Relaxed structures from a DFT study of gaseous Bi(OH)2; name: dihydroxobismuth

They can include metastable forms and fragments. An ion may have rearranged or come apart. Learned potentials proposed many of the starting structures.

The neutral form of Bi(OH)2 (1 Bi, 2 H and 2 O atoms, doublet), relaxed in ωB97X-D3(BJ):
5
pbc="F F F"
Bi -0.36 -0.148 -1.32
O 1.303 -0.739 -0.254
H 1.071 -1.218 0.548
O -1.311 0.784 0.253
H -0.703 1.321 0.772

The cation of Bi(OH)2 (1 Bi, 2 H and 2 O atoms, charge +1, singlet), relaxed in ωB97X-D3(BJ):
5
pbc="F F F"
Bi 1.073 0.646 0.006
O 0.97 -1.217 -0.607
H 0.106 -1.656 -0.585
O -0.863 0.716 0.416
H -1.286 1.51 0.77

The anion of Bi(OH)2 (1 Bi, 2 H and 2 O atoms, charge -1, singlet), relaxed in ωB97X-D3(BJ):
5
pbc="F F F"
Bi 0.956 -0.475 -0.68
O -1.097 -1.081 -0.478
H -1.143 -1.562 0.351
O 0.846 1.206 0.657
H 0.438 1.912 0.15
